Relaxed surfaces of LiRbK2Si2Ge2 (Pmmn)

Miller indices refer to the conventional cell with roughly a = 6.8 Å, b = 11.8 Å, c = 6.2 Å. A slab's termination, or an adsorbate's site, needn't be the most stable one. Unless it was free, the lattice is the bulk crystal's, which may come from another functional.

A (110) slab (16 Ge, 16 K, 8 Li, 8 Rb and 16 Si atoms), relaxed in r2SCAN with the first 20 atoms held:
64
Lattice="12.481 0 0 0 13.2376 0 0 0 27.6473" pbc="T T F"
Si 5.816 2.678 11.934
Si 12.057 2.678 11.934
Si 0.424 9.297 11.934
Si 6.665 9.297 11.934
K 5.295 6.043 12.477
K 11.536 6.043 12.477
K 0.945 12.662 12.477
K 7.186 12.662 12.477
Rb 2.614 3.826 13.824
Rb 8.854 3.826 13.824
Rb 3.627 10.445 13.824
Rb 9.867 10.445 13.824
K 5.295 1.609 15.171
K 11.536 1.609 15.171
K 0.945 8.227 15.171
K 7.186 8.227 15.171
Si 5.816 4.974 15.714
Si 12.057 4.974 15.714
Si 0.424 11.593 15.714
Si 6.665 11.593 15.714
Rb 2.609 0.126 8.523
Rb 3.632 6.744 8.523
K 0.47 4.675 9.261
K 5.771 11.294 9.261
K 7.434 4.719 9.499
K 11.287 11.337 9.499
Si 5.694 1.421 9.796
Si 12.04 1.415 9.828
Si 0.546 8.04 9.796
Si 6.682 8.034 9.828
Ge 4.126 3.26 10.215
Ge 2.114 9.879 10.215
Ge 10.308 3.089 10.268
Ge 8.414 9.707 10.268
Li 8.121 1.757 10.573
Li 10.601 8.376 10.573
Li 1.838 2.213 10.948
Li 4.402 8.832 10.948
Ge 10.43 0.869 11.645
Ge 4.071 0.998 11.624
Ge 8.292 7.488 11.645
Ge 2.169 7.617 11.624
Ge 8.41 0.035 16.023
Ge 2.051 0.164 16.002
Ge 10.312 6.654 16.023
Ge 4.189 6.783 16.002
Li 8.079 5.439 16.699
Li 10.643 12.058 16.699
Li 1.88 5.895 17.074
Li 4.36 12.514 17.074
Ge 10.367 4.392 17.432
Ge 4.067 4.564 17.379
Ge 8.354 11.011 17.432
Ge 2.173 11.182 17.379
Si 5.799 6.237 17.819
Si 0.441 12.856 17.819
Si 11.935 6.231 17.852
Si 6.787 12.85 17.852
K 1.194 2.934 18.148
K 5.047 9.552 18.148
K 6.71 2.977 18.386
K 12.011 9.596 18.386
Rb 9.872 0.908 19.124
Rb 8.849 7.527 19.124

A (110) slab (8 Ge, 8 K, 4 Li, 4 Rb and 8 Si atoms), relaxed in r2SCAN with the first 12 atoms held:
32
Lattice="6.2405 0 0 0 13.2376 0 0 0 26.3004" pbc="T T F"
Li 1.872 2.042 10.887
Li 4.368 8.661 10.887
Ge 4.144 0.908 11.576
Ge 2.097 7.527 11.576
Si 5.816 2.678 11.934
Si 0.424 9.297 11.934
K 5.295 6.043 12.477
K 0.945 12.662 12.477
Rb 2.614 3.826 13.824
Rb 3.627 10.445 13.824
K 5.295 1.609 15.171
K 0.945 8.227 15.171
Rb 2.718 0.511 8.19
Rb 3.522 7.13 8.19
K 0.878 4.668 9.554
K 5.362 11.287 9.554
Si 5.8 1.432 9.763
Si 0.441 8.051 9.763
Ge 4.135 3.192 10.186
Ge 2.106 9.81 10.186
Si 6.017 4.976 15.543
Si 0.224 11.595 15.543
Ge 2.016 0.058 15.761
Ge 4.225 6.677 15.761
Li 2.015 5.838 17.007
Li 4.226 12.457 17.007
Ge 4.198 4.393 17.076
Ge 2.042 11.012 17.076
Si 5.758 6.197 17.649
Si 0.483 12.815 17.649
K 1.091 2.879 18.184
K 5.15 9.497 18.184

A (110) slab (8 Ge, 8 K, 4 Li, 4 Rb and 8 Si atoms), relaxed in r2SCAN with the first 12 atoms held:
32
Lattice="6.2405 0 0 0 13.2376 0 0 0 26.3004" pbc="T T F"
Li 1.872 2.042 10.887
Li 4.368 8.661 10.887
Ge 4.144 0.908 11.576
Ge 2.097 7.527 11.576
Si 5.816 2.678 11.934
Si 0.424 9.297 11.934
K 5.295 6.043 12.477
K 0.945 12.662 12.477
Rb 2.614 3.826 13.824
Rb 3.627 10.445 13.824
K 5.295 1.609 15.171
K 0.945 8.227 15.171
Rb 2.728 0.575 8.135
Rb 3.513 7.193 8.135
K 0.872 4.668 9.523
K 5.369 11.287 9.523
Si 5.801 1.433 9.769
Si 0.439 8.052 9.769
Ge 4.133 3.192 10.191
Ge 2.108 9.811 10.191
Si 6.007 4.973 15.553
Si 0.234 11.592 15.553
Ge 2.007 0.056 15.774
Ge 4.234 6.675 15.774
Ge 4.21 4.379 17.112
Li 2.026 5.855 17.057
Ge 2.03 10.998 17.112
Li 4.215 12.473 17.057
Si 5.748 6.19 17.679
Si 0.493 12.808 17.679
K 1.096 2.872 18.198
K 5.144 9.491 18.198

A (120) slab (12 Ge, 12 K, 6 Li, 6 Rb and 12 Si atoms), relaxed in r2SCAN with the first 28 atoms held:
48
Lattice="6.2405 0 0 0 17.8022 0 0 0 31.548" pbc="T T F"
K 0.945 17.393 12.318
Li 4.368 3.893 12.498
Rb 2.614 12.794 12.498
K 0.945 8.194 12.679
Si 0.424 4.838 13.277
Ge 2.097 3.049 13.523
Ge 4.144 16.29 13.657
Si 5.816 14.501 13.904
K 5.295 11.145 14.501
Rb 3.627 6.545 14.682
Li 1.872 15.447 14.682
K 5.295 1.946 14.863
Si 5.816 16.392 15.46
Ge 4.144 14.603 15.707
Ge 2.097 10.042 15.841
Si 0.424 8.253 16.088
K 0.945 4.897 16.685
Rb 2.614 0.297 16.866
Li 4.368 9.198 16.866
K 0.945 13.5 17.047
Si 0.424 10.144 17.644
Ge 2.097 8.355 17.891
Ge 4.144 3.794 18.025
Si 5.816 2.005 18.271
K 5.295 16.451 18.869
Li 1.872 2.95 19.05
Rb 3.627 11.851 19.05
K 5.295 7.252 19.23
K 0.839 11.89 8.222
Si 5.656 9.171 9.546
Ge 4.077 11.039 9.526
K 5.257 5.862 10.088
Li 1.956 9.581 10.089
Si 5.932 10.999 11.177
Ge 2.125 4.791 11.548
Ge 4.155 9.364 11.548
Si 0.467 2.955 11.703
Si 5.79 3.893 19.896
Ge 4.131 2.089 20.091
Ge 2.182 15.516 20.399
Si 0.589 13.68 20.579
Rb 2.645 5.436 20.98
K 0.902 0.965 21.227
Li 4.518 14.52 21.238
Ge 2.285 13.718 22.35
Si 0.56 15.489 22.284
K 5.632 12.336 23.33
Rb 3.654 16.846 23.397

A (120) slab (12 Ge, 12 K, 6 Li, 6 Rb and 12 Si atoms), relaxed in r2SCAN with the first 28 atoms held:
48
Lattice="6.2405 0 0 0 17.8022 0 0 0 31.548" pbc="T T F"
K 0.945 17.393 12.318
Li 4.368 3.893 12.498
Rb 2.614 12.794 12.498
K 0.945 8.194 12.679
Si 0.424 4.838 13.277
Ge 2.097 3.049 13.523
Ge 4.144 16.29 13.657
Si 5.816 14.501 13.904
K 5.295 11.145 14.501
Rb 3.627 6.545 14.682
Li 1.872 15.447 14.682
K 5.295 1.946 14.863
Si 5.816 16.392 15.46
Ge 4.144 14.603 15.707
Ge 2.097 10.042 15.841
Si 0.424 8.253 16.088
K 0.945 4.897 16.685
Rb 2.614 0.297 16.866
Li 4.368 9.198 16.866
K 0.945 13.5 17.047
Si 0.424 10.144 17.644
Ge 2.097 8.355 17.891
Ge 4.144 3.794 18.025
Si 5.816 2.005 18.271
K 5.295 16.451 18.869
Li 1.872 2.95 19.05
Rb 3.627 11.851 19.05
K 5.295 7.252 19.23
K 0.869 11.906 8.255
Si 5.636 9.147 9.537
Ge 4.087 11.054 9.501
Li 2.039 9.383 9.915
K 5.261 5.828 10.088
Si 5.88 11.028 11.17
Ge 2.118 4.794 11.533
Ge 4.174 9.313 11.528
Si 0.484 2.954 11.683
Si 5.792 3.89 19.894
Ge 4.131 2.087 20.088
Ge 2.187 15.518 20.406
Si 0.59 13.683 20.567
Rb 2.661 5.39 21.053
K 0.901 0.96 21.238
Li 4.522 14.519 21.243
Ge 2.289 13.699 22.335
Si 0.562 15.471 22.292
K 5.644 12.282 23.288
Rb 3.651 16.812 23.433
